Relaxed structures: P4/mmm FePt(001) on P63/mmc VP(10-10)

5 cells of FePt(001) on 2 of VP(10-10), with [2-10] along [0001]; the film is strained by +2.9% and +1.6% in the plane and −2.5% along its normal. The learned potential PET-MAD placed the film on the substrate, for up to three pairs of terminations. DFT then relaxed up to 6 Å on each side of the interface, with the rest of the substrate held and the rest of the film rigid, and the same atoms of each slab alone.

The interface (20 Fe, 20 P, 20 Pt and 20 V atoms), relaxed in r2SCAN+rVV10:
80
Lattice="0 6.1953 0 -6.2745 0 0 0 0 40.32" pbc="T T F"
P -4.709 1.548 6.862
P -1.572 1.548 6.862
V -3.142 0.105 7.928
V -0.005 0.105 7.928
V -3.141 2.99 7.929
V -0.004 2.99 7.929
P -4.708 4.646 8.61
P -1.571 4.646 8.61
P -3.137 1.548 9.693
P 0 1.548 9.693
V -4.707 3.119 10.526
V -1.57 3.119 10.526
V -4.708 6.171 10.525
V -1.571 6.171 10.525
P -3.138 4.646 11.428
P -0.001 4.646 11.428
P -4.706 1.549 12.321
P -1.569 1.549 12.321
V -3.137 0 13.227
V 0 0 13.227
V -3.137 3.098 13.227
V 0 3.098 13.227
P -4.706 4.646 14.132
P -1.569 4.646 14.132
P -3.134 1.545 15.057
P -0.004 1.553 15.058
V -4.708 0.01 15.989
V -1.563 0.003 15.983
V -4.704 3.088 15.988
V -1.574 3.095 15.982
P -6.271 4.63 16.887
P -3.141 4.662 16.886
P -1.568 1.548 17.829
P -4.707 1.549 17.867
V -3.122 0.015 18.722
V -3.139 3.135 18.709
V -0.017 3.085 18.725
V -6.273 6.156 18.71
P -4.705 4.647 19.479
P -1.57 4.648 19.693
Fe -4.688 1.536 20.703
Fe -1.028 0.394 20.998
Fe -2.127 2.715 21
Fe -6.093 4.121 21.125
Fe -3.322 5.187 21.123
Pt -2.846 0.943 22.774
Pt -0.288 2.162 22.757
Pt -4.088 3.371 22.75
Pt -5.323 5.93 22.751
Pt -1.569 4.65 22.981
Fe -0.937 0.365 24.619
Fe -4.708 1.555 24.622
Fe -2.196 2.743 24.62
Fe -5.898 4.031 24.615
Fe -3.517 5.265 24.616
Pt -2.824 0.933 26.428
Pt -0.314 2.172 26.428
Pt -4.079 3.411 26.428
Pt -1.569 4.65 26.428
Pt -5.334 5.889 26.428
Fe -0.941 0.314 28.237
Fe -4.706 1.553 28.237
Fe -2.196 2.792 28.237
Fe -5.961 4.031 28.237
Fe -3.451 5.27 28.237
Pt -2.824 0.933 30.046
Pt -0.314 2.172 30.046
Pt -4.079 3.411 30.046
Pt -1.569 4.65 30.046
Pt -5.334 5.889 30.046
Fe -0.941 0.314 31.854
Fe -4.706 1.553 31.854
Fe -2.196 2.792 31.854
Fe -5.961 4.031 31.854
Fe -3.451 5.27 31.854
Pt -2.824 0.933 33.663
Pt -0.314 2.172 33.663
Pt -4.079 3.411 33.663
Pt -1.569 4.65 33.663
Pt -5.334 5.889 33.663

The strained slab of P4/mmm FePt(001) alone (20 Fe and 20 Pt atoms), relaxed in r2SCAN+rVV10:
40
Lattice="0 6.1953 0 -6.2745 0 0 0 0 25.92" pbc="T T F"
Fe -0.939 0.312 6.661
Fe -4.703 1.552 6.661
Fe -2.193 2.79 6.661
Fe -5.958 4.03 6.661
Fe -3.448 5.269 6.661
Pt -2.821 0.932 8.425
Pt -0.311 2.172 8.425
Pt -4.076 3.411 8.425
Pt -1.566 4.65 8.425
Pt -5.331 5.889 8.425
Fe -0.938 0.313 10.254
Fe -4.703 1.552 10.254
Fe -2.193 2.791 10.254
Fe -5.958 4.03 10.254
Fe -3.448 5.269 10.254
Pt -2.821 0.932 12.056
Pt -0.311 2.171 12.056
Pt -4.076 3.41 12.056
Pt -1.566 4.649 12.056
Pt -5.331 5.889 12.056
Fe -0.939 0.313 13.864
Fe -4.703 1.552 13.864
Fe -2.193 2.791 13.864
Fe -5.958 4.03 13.864
Fe -3.448 5.269 13.864
Pt -2.821 0.932 15.673
Pt -0.311 2.171 15.673
Pt -4.076 3.41 15.673
Pt -1.566 4.649 15.673
Pt -5.331 5.889 15.673
Fe -0.939 0.313 17.482
Fe -4.703 1.552 17.482
Fe -2.193 2.791 17.482
Fe -5.958 4.03 17.482
Fe -3.448 5.269 17.482
Pt -2.821 0.932 19.291
Pt -0.311 2.171 19.291
Pt -4.076 3.41 19.291
Pt -1.566 4.649 19.291
Pt -5.331 5.889 19.291
